Relaxed structures: Fm-3m LaBi(100) on P42/mnm MgF2(100)

2 cells of LaBi(100) on 3 of MgF2(100), with [011] along [010]; the film is strained by −2.2% and −3.2% in the plane and +0.4% along its normal. The learned potential PET-MAD placed the film on the substrate, for up to three pairs of terminations. DFT then relaxed up to 6 Å on each side of the interface, with the rest of the substrate held and the rest of the film rigid, and the same atoms of each slab alone.

The interface (8 Bi, 48 F, 8 La and 24 Mg atoms), relaxed in r2SCAN+rVV10:
88
Lattice="0 4.5863 0 -9.08 0 0 0 0 44.8" pbc="T T F"
F -6.054 1.638 7.241
F -3.028 1.638 7.241
F -0.001 1.638 7.241
Mg -7.567 2.237 8.223
Mg -4.541 2.237 8.223
Mg -1.514 2.237 8.223
F -6.054 3.308 9.07
F -3.027 3.308 9.07
F 0 3.308 9.07
F -7.567 0.953 9.682
F -4.541 0.953 9.682
F -1.514 0.953 9.682
Mg -6.054 0.003 10.56
Mg -3.027 0.003 10.56
Mg -0.001 0.003 10.56
F -7.567 3.659 11.449
F -4.54 3.659 11.449
F -1.514 3.659 11.449
F -6.053 1.375 11.97
F -3.027 1.375 11.97
F 0 1.375 11.97
Mg -7.567 2.293 12.87
Mg -4.54 2.293 12.87
Mg -1.513 2.293 12.87
F -6.053 3.198 13.775
F -3.027 3.198 13.775
F 0 3.198 13.775
F -7.567 0.905 14.259
F -4.54 0.905 14.259
F -1.513 0.905 14.259
Mg -6.053 0 15.163
Mg -3.027 0 15.163
Mg 0 0 15.163
F -7.567 3.682 16.068
F -4.54 3.682 16.068
F -1.513 3.682 16.068
F -6.053 1.388 16.552
F -3.027 1.388 16.552
F 0 1.388 16.552
Mg -7.567 2.293 17.457
Mg -4.54 2.293 17.457
Mg -1.513 2.293 17.457
F -6.053 3.198 18.361
F -3.027 3.198 18.361
F 0 3.198 18.361
F -7.567 0.905 18.845
F -4.54 0.905 18.845
F -1.513 0.905 18.845
Mg -6.053 0 19.75
Mg -3.027 0 19.75
Mg 0 0 19.75
F -7.578 3.65 20.612
F -4.528 3.65 20.613
F -1.513 3.656 20.663
F -6.053 1.322 21.202
F -3.002 1.357 21.204
F -0.025 1.358 21.203
Mg -7.598 2.308 22.035
Mg -4.508 2.308 22.036
Mg -1.513 2.311 22.151
F -6.053 3.274 22.764
F -9.065 3.284 22.964
F -3.04 3.284 22.964
F -7.592 1.032 23.538
F -4.514 1.032 23.538
F -1.512 1.001 23.674
Mg -6.053 0.007 24.124
Mg -9.031 4.559 24.509
Mg -3.074 4.559 24.51
F -7.374 3.627 25.125
F -4.732 3.627 25.124
F -1.512 3.612 25.257
La -6.05 3.327 27.371
Bi -8.344 1.059 27.504
Bi -3.757 1.059 27.502
La -1.51 3.333 27.711
Bi -6.048 3.329 30.814
La -8.304 1.035 30.864
La -3.792 1.035 30.864
Bi -1.508 3.331 30.961
Bi -8.319 1.036 34.197
Bi -3.779 1.036 34.197
La -6.045 3.332 34.228
La -1.505 3.332 34.228
La -8.317 1.044 37.416
La -3.777 1.044 37.416
Bi -6.048 3.334 37.546
Bi -1.508 3.334 37.546

The strained slab of Fm-3m LaBi(100) alone (8 Bi and 8 La atoms), relaxed in r2SCAN+rVV10:
16
Lattice="0 4.5863 0 -9.08 0 0 0 0 23.04" pbc="T T F"
Bi -8.309 1.043 6.459
Bi -3.769 1.043 6.459
La -6.039 3.336 6.623
La -1.499 3.336 6.623
La -8.309 1.041 9.847
La -3.769 1.041 9.848
Bi -6.039 3.334 9.884
Bi -1.499 3.334 9.884
Bi -8.308 1.036 13.176
Bi -3.768 1.036 13.176
La -6.035 3.332 13.208
La -1.495 3.332 13.208
La -8.307 1.044 16.395
La -3.767 1.044 16.395
Bi -6.038 3.334 16.526
Bi -1.498 3.334 16.526
